Relaxed surfaces of BeSiAs2 (Pmc21)

Miller indices refer to the conventional cell with roughly a = 3.8 Å, b = 6.5 Å, c = 6.2 Å. A slab's termination, or an adsorbate's site, needn't be the most stable one. Unless it was free, the lattice is the bulk crystal's, which may come from another functional.

A (010) slab (8 As, 4 Be and 4 Si atoms), relaxed in r2SCAN:
16
Lattice="3.7474 0 0 0 6.2075 0 0 0 24.8838" pbc="T T F"
As 0 3.908 6.827
Be 0 5.997 7.486
As 1.874 0.789 8.013
Si 1.874 3.193 8.082
Si 1.874 0.012 10.268
As 1.874 3.85 10.353
Be 0 3.136 11.328
As 0 0.867 11.441
As 0 3.971 13.443
Be 0 0.033 13.556
As 1.874 0.746 14.531
Si 1.874 3.115 14.615
Si 1.874 0.089 16.802
As 1.874 3.893 16.871
Be 0 2.893 17.398
As 0 0.804 18.057
